Relaxed point defects in In7AlSb8 (F-43m)

Each is one defect in a periodic cell, named by the atoms that it adds and removes. Nearby atoms may have rearranged, and its site needn't be the most stable one. Unless it was free, the lattice is the bulk crystal's, which may come from another functional.

Ni in place of one Al atom (Al3In28NiSb32, charge -1, atomic moments summing to 1.5 μB), relaxed in r2SCAN+rVV10:
64
Lattice="0 12.9466 0 -12.9466 0 0 0 0 12.9466" pbc="T T T"
In -6.484 6.462 -0.001
Al -0.01 6.47 0.009
Al -6.471 12.932 0.01
Sb -8.027 1.58 1.575
Sb -1.618 1.627 1.619
Sb -11.36 4.917 1.576
Sb -4.852 4.857 1.628
Sb -1.569 8.035 1.568
Sb -8.09 8.094 1.63
Sb -11.316 11.325 1.619
Sb -4.904 11.374 1.569
In -9.7 0.016 3.24
In -12.925 3.243 3.238
In 0.001 9.706 3.232
In -3.234 12.943 3.236
In -6.501 3.286 3.284
In -9.655 6.442 3.288
In -3.264 6.527 3.262
In -6.414 9.678 3.26
Sb -8.087 11.307 4.849
Sb -11.39 1.552 4.921
Sb -4.86 1.623 4.859
Sb -1.631 4.857 4.85
Sb -11.323 8.086 4.857
Sb -1.568 11.372 4.903
Sb -7.941 4.999 5.036
Sb -4.994 7.949 4.991
In -9.681 3.262 6.409
Ni -6.445 6.497 6.444
In -3.265 9.679 6.412
In -3.287 3.287 6.5
In -0.001 6.463 6.481
In -9.655 9.653 6.5
In -6.483 12.942 6.48
Al -0.01 12.931 6.47
Sb -5.039 5.001 7.943
Sb -7.941 7.902 7.943
Sb -1.575 1.581 8.027
Sb -11.359 11.366 8.026
Sb -8.088 1.645 8.088
Sb -11.298 4.857 8.087
Sb -1.632 8.095 8.087
Sb -4.85 11.31 8.087
In -9.693 -0.001 9.694
In -3.239 0.016 9.7
In -12.942 3.248 9.691
In -6.41 3.261 9.682
In -3.287 6.442 9.655
In -9.683 6.535 9.683
In -12.928 9.706 9.7
In -6.501 9.654 9.655
Sb -11.323 1.619 11.323
Sb -8.091 4.853 11.299
Sb -4.858 8.084 11.324
Sb -1.618 11.327 11.318
Sb -4.92 1.552 11.39
Sb -1.575 4.916 11.358
Sb -11.393 8.024 11.39
Sb -8.026 11.366 11.36
In -12.943 0 12.943
In -9.694 3.248 12.945
In -3.238 3.243 12.925
In -9.703 9.706 12.925
In -3.235 9.706 12.945

Ni in place of one Al atom (Al3In28NiSb32, charge +1), relaxed in r2SCAN+rVV10:
64
Lattice="0 12.9466 0 -12.9466 0 0 0 0 12.9466" pbc="T T T"
In -9.699 3.241 0.003
Al 0 6.494 0.001
In -3.225 9.716 0.004
Al -6.448 12.942 0
Sb -8.028 1.581 1.578
Sb -1.619 1.624 1.618
Sb -11.361 4.913 1.577
Sb -4.853 4.864 1.636
Sb -1.571 8.035 1.57
Sb -8.078 8.091 1.638
Sb -11.322 11.326 1.617
Sb -4.904 11.373 1.569
In -9.697 0.014 3.232
In -12.928 3.247 3.232
In -0.001 9.713 3.224
In -3.222 12.938 3.225
In -6.481 3.287 3.281
In -9.651 6.456 3.28
In -3.27 6.541 3.268
In -6.398 9.676 3.267
Sb -11.375 1.568 4.911
Sb -4.861 1.611 4.86
Sb -1.642 4.862 4.854
Sb -11.329 8.073 4.861
Sb -8.078 11.303 4.854
Sb -1.568 11.369 4.905
Sb -5.054 7.889 5.047
Sb -7.918 5.021 5.074
In -9.673 3.272 6.427
In -3.272 9.673 6.396
Al 0.001 12.941 6.448
In -6.488 0.005 6.488
In -3.288 3.288 6.486
In -12.943 6.454 6.487
Ni -6.465 6.477 6.467
In -9.653 9.653 6.48
Sb -5.081 5.02 7.927
Sb -7.923 7.86 7.925
Sb -1.579 1.582 8.027
Sb -11.358 11.362 8.025
Sb -8.097 1.64 8.096
Sb -11.306 4.848 8.096
Sb -1.641 8.09 8.076
Sb -4.854 11.304 8.076
In -3.232 0.014 9.696
In -0.001 3.245 9.697
In -6.43 3.269 9.681
In -9.678 6.517 9.68
In -3.284 6.461 9.655
In -12.93 9.714 9.694
In -6.484 9.659 9.653
In -9.699 12.941 9.696
Sb -11.328 1.615 11.325
Sb -8.1 4.847 11.309
Sb -4.864 8.081 11.33
Sb -1.618 11.325 11.32
Sb -4.911 1.567 11.376
Sb -1.577 4.917 11.358
Sb -11.379 8.035 11.376
Sb -8.028 11.365 11.358
In -12.938 0.007 12.937
In -3.229 3.248 12.927
In -6.488 6.457 12.94
In -9.697 9.714 12.928

Ni in place of one Al atom (Al3In28NiSb32, charge -2, atomic moments summing to 0.8 μB), loosely relaxed in r2SCAN+rVV10:
64
Lattice="0 12.9466 0 -12.9466 0 0 0 0 12.9466" pbc="T T T"
In -6.483 6.46 0.004
Al 0 6.479 0.002
Al -6.463 12.941 0.003
In -0.002 12.943 -0.001
Sb -8.022 1.585 1.571
Sb -1.617 1.621 1.619
Sb -11.355 4.921 1.571
Sb -4.846 4.855 1.637
Sb -1.577 8.025 1.567
Sb -8.087 8.096 1.638
Sb -11.325 11.327 1.62
Sb -4.915 11.365 1.568
In -9.694 0.013 3.237
In -12.929 3.249 3.235
In -0.004 9.699 3.235
In -3.238 12.935 3.235
In -6.513 3.293 3.3
In -9.645 6.428 3.302
In -3.285 6.546 3.292
In -6.396 9.658 3.291
Sb -1.64 4.845 4.847
Sb -8.097 11.303 4.847
Sb -11.377 1.567 4.912
Sb -4.853 1.614 4.858
Sb -11.323 8.087 4.862
Sb -1.574 11.365 4.912
Sb -7.886 5.052 5.049
Sb -5.055 7.888 5.034
In -9.65 3.295 6.387
In -3.295 9.649 6.393
In -3.259 3.253 6.53
Ni -6.453 6.49 6.517
In -0.008 6.458 6.473
In -9.688 9.685 6.532
In -6.486 12.938 6.474
Al 0 12.941 6.463
Sb -5.014 4.985 7.887
Sb -7.956 7.93 7.888
Sb -1.549 1.559 8.037
Sb -11.382 11.394 8.04
Sb -8.085 1.653 8.083
Sb -11.291 4.86 8.082
Sb -1.641 8.09 8.082
Sb -4.852 11.305 8.083
In -3.29 6.411 9.641
In -6.531 9.654 9.641
In -9.692 0.013 9.695
In -3.239 0.006 9.7
In -12.93 3.251 9.692
In -6.385 3.28 9.656
In -9.665 6.562 9.656
In -12.94 9.705 9.698
Sb -11.325 1.619 11.334
Sb -8.083 4.862 11.281
Sb -4.871 8.072 11.302
Sb -1.623 11.321 11.325
Sb -4.913 1.558 11.383
Sb -1.567 4.915 11.361
Sb -11.386 8.033 11.383
Sb -8.027 11.374 11.363
In -3.237 3.245 12.933
In -9.685 3.257 12.934
In -9.699 9.706 12.934
In -3.248 9.693 12.939

Ni in place of one Al atom (Al3In28NiSb32, atomic moments summing to 0.8 μB), loosely relaxed in r2SCAN+rVV10:
64
Lattice="0 12.9466 0 -12.9466 0 0 0 0 12.9466" pbc="T T T"
Al 0 6.489 -0.001
Al -6.452 12.941 0
Sb -8.024 1.584 1.573
Sb -1.617 1.619 1.612
Sb -11.357 4.916 1.572
Sb -4.85 4.854 1.622
Sb -1.577 8.032 1.561
Sb -8.084 8.09 1.626
Sb -11.323 11.325 1.612
Sb -4.907 11.364 1.561
In -9.692 0.014 3.231
In -12.926 3.247 3.229
In -0.004 9.711 3.223
In -3.226 12.932 3.225
In -6.478 3.288 3.288
In -9.648 6.458 3.29
In -3.267 6.532 3.267
In -6.406 9.675 3.27
Sb -1.642 4.845 4.842
Sb -8.093 11.299 4.845
Sb -11.38 1.559 4.901
Sb -4.859 1.603 4.853
Sb -11.335 8.08 4.852
Sb -1.57 11.366 4.9
Sb -5.04 7.899 5.014
Sb -7.927 5.007 5.053
In -9.677 3.265 6.421
In -3.274 9.668 6.398
In -3.283 3.273 6.499
In -0.001 6.45 6.473
Ni -6.46 6.481 6.456
In -9.669 9.659 6.499
In -6.492 12.943 6.477
Al -0.002 12.939 6.455
Sb -5.067 4.997 7.903
Sb -7.942 7.876 7.902
Sb -1.571 1.575 8.023
Sb -11.367 11.37 8.024
Sb -8.095 1.636 8.09
Sb -11.306 4.849 8.088
Sb -1.642 8.081 8.07
Sb -4.859 11.301 8.072
In -3.288 6.439 9.642
In -6.504 9.656 9.642
In -9.7 -0.001 9.699
In -3.231 0.01 9.693
In -12.943 3.244 9.697
In -6.414 3.266 9.672
In -9.676 6.53 9.67
In -12.933 9.709 9.691
Sb -11.329 1.614 11.327
Sb -8.094 4.849 11.293
Sb -4.876 8.066 11.304
Sb -1.625 11.315 11.312
Sb -4.911 1.558 11.373
Sb -1.576 4.915 11.352
Sb -11.383 8.031 11.373
Sb -8.027 11.366 11.354
In -9.693 3.248 12.943
In -3.225 3.241 12.925
In -6.486 6.453 12.943
In -9.697 9.713 12.928
In -3.24 9.7 12.933
In -12.943 12.944 12.938
